Relaxed structures from a DFT study of an interstitial O2 molecule in amorphous InGaZnO4 of low density (5.53 g/cm³)

They can include metastable forms and reference structures, such as a clean host or a free molecule. Learned potentials proposed many of the starting structures, and made any amorphous part.

A periodic cell (Ga24In24O98Zn24, charge -2), relaxed in HSE06:
170
Lattice="13.19 0 0 0 13.19 0 0 0 13.19" pbc="T T T"
O 1.662 3.681 0.028
Zn 8.366 7.667 0.115
In 8.018 4.747 0.152
O 11.313 11.735 0.34
O 5.654 0.908 0.372
In 11.393 4.713 0.408
Zn 12.773 7.789 0.447
Ga 3.132 7.225 0.469
O 0.334 0.766 0.558
O 9.68 8.942 0.609
Ga 5.746 9.388 0.592
Zn 9.4 12.593 0.617
O 9.95 1.274 0.704
O 4.409 3.807 0.669
O 4.606 8.038 1.181
O 7.427 3.034 1.275
Zn 11.772 1.209 1.476
O 7.645 6.401 1.502
O 0.69 11.219 1.615
O 9.768 4.693 1.719
Zn 1.409 4.524 1.763
O 2.345 6.32 1.834
O 3.374 12.657 1.818
O 12.741 4.743 2.044
Ga 12.085 11.325 1.963
Zn 1.486 13.04 1.988
O 8.749 11.566 2.094
In 6.47 1.312 2.21
O 6.765 9.156 2.21
O 13.148 7.901 2.292
In 9.213 2.712 2.423
Ga 4.22 3.849 2.483
In 9.064 9.574 2.511
In 5.991 7.078 2.631
O 11.262 2.472 2.973
O 11.611 12.828 2.96
O 2.531 3.697 3.097
O 5.25 5.213 3.142
O 11.167 10.19 3.086
Ga 1.441 7.22 3.166
O 8.249 1.133 3.282
O 6.056 12.774 3.315
O 5.322 2.617 3.374
In 9.17 5.923 3.38
O 9.801 7.867 3.405
Ga 4.264 12.372 3.401
O 0.882 0.895 3.52
Zn 11.706 8.333 3.534
Ga 12.005 4.077 3.577
Ga 6.099 9.873 3.825
O 4.471 10.638 3.905
In 8.07 12.386 3.867
Zn 12.244 1.095 4.119
O 8.404 3.936 4.116
Ga 6.586 4.426 4.242
O 7.228 6.293 4.327
O 2.297 8.417 4.275
O 10.962 5.304 4.418
O 3.585 0.471 4.516
O 5.456 8.28 4.532
O 7.729 10.345 4.483
Zn 11.071 11.595 4.502
O 0.969 6.013 4.558
Zn 1.689 4.22 4.76
Ga 1.908 1.046 4.97
O 13.062 3.385 4.985
In 4.727 2.049 5.333
O 12.453 8.107 5.343
Zn 3.644 9.401 5.318
O 9.382 12.075 5.502
Zn 12.206 6.162 5.645
Ga 6.512 7.334 5.734
Zn 1.235 7.74 5.686
O 5.899 3.686 5.77
O 11.554 1.234 5.873
O 2.561 2.708 5.854
O 12.002 11.065 6.03
Zn 9.069 3.713 6.14
O 2.934 11.159 6.159
O 1.396 0.271 6.519
O 7.942 8.22 6.484
Ga 12.252 2.793 6.575
In 8.348 10.353 6.644
O 8.174 5.29 6.862
O 1.799 10.62 6.874
In 10.059 0.281 6.959
O 4.879 0.811 6.956
O 8.752 1.947 7
O 5.493 6.523 6.97
In 11.778 9.166 6.961
O 10.841 3.804 7.154
O 10.738 6.822 7.183
Zn 6.309 4.824 7.315
O 6.576 11.149 7.28
O 13.094 5.439 7.392
Ga 8.889 6.889 7.399
O 3.875 8.98 7.382
In 0.095 11.954 7.367
O 1.342 7.695 7.536
In 3.177 12.853 7.529
Ga 2.007 2.872 7.677
O 9.937 9.583 7.822
O 0.228 2.47 7.997
Ga 11.394 5.306 8.063
Ga 2.178 9.224 8.145
O 2.424 4.552 8.21
Zn 6.913 12.712 8.242
O 13.117 9.987 8.306
Zn 5.174 10.243 8.31
Ga 1.378 6.079 8.433
O 8.893 12.434 8.373
O 11.665 13.088 8.39
Zn 5.101 1.961 8.507
Zn 4.837 7.498 8.537
O 3.078 1.767 8.762
O 5.495 3.833 8.824
In 8.25 2.2 8.973
O 3.973 11.636 9
O 1.337 12.668 9.048
O 8.838 7.252 9.21
O 6.578 1.04 9.274
O 3.163 6.742 9.423
In 13.093 0.957 9.52
Zn 3.907 4.907 9.503
Ga 9.883 8.832 9.535
O 5.862 8.895 9.466
O 8.228 4.155 9.554
O 11.223 5.263 9.881
O 5.859 6.185 10.04
O 1.942 9.236 10.034
O 11.559 8.162 10.066
In 10.112 12.556 10.093
Ga 6.572 4.551 10.24
O 0.748 6.487 10.23
O 9.396 1.331 10.388
In 12.951 9.823 10.352
O 11.058 10.75 10.421
Ga 2.917 1.843 10.622
Zn 9.411 5.282 10.621
In 7.168 7.761 10.562
In 2.618 11.716 10.555
Ga 12.178 6.574 10.75
Ga 2.258 7.459 10.889
O 8.784 9.324 10.909
O 1.096 1.967 10.957
O 3.673 3.487 10.984
O 11.768 0.578 11.15
O 3.459 0.33 11.45
O 0.681 11.45 11.469
O 6.638 3.943 11.932
O 8.331 6.348 11.868
In 10.364 2.081 11.989
Zn 7.512 10.6 12.011
O 8.99 11.843 12.031
O 3.237 6.129 12.185
O 9.782 4.072 12.255
In 10.451 10.128 12.319
O 3.195 10.937 12.449
Zn 12.68 12.639 12.417
Ga 3.248 4.329 12.542
O 6.842 8.695 12.508
O 12.579 9.338 12.518
O 12.069 6.359 12.573
Ga 0.597 2.302 12.691
O 1.922 8.236 12.68
O 12.089 2.88 12.937
Zn 5.816 2.664 12.964
In 1.353 10.247 13.101
In 4.381 12.525 13.148
O 5.932 11.09 13.175
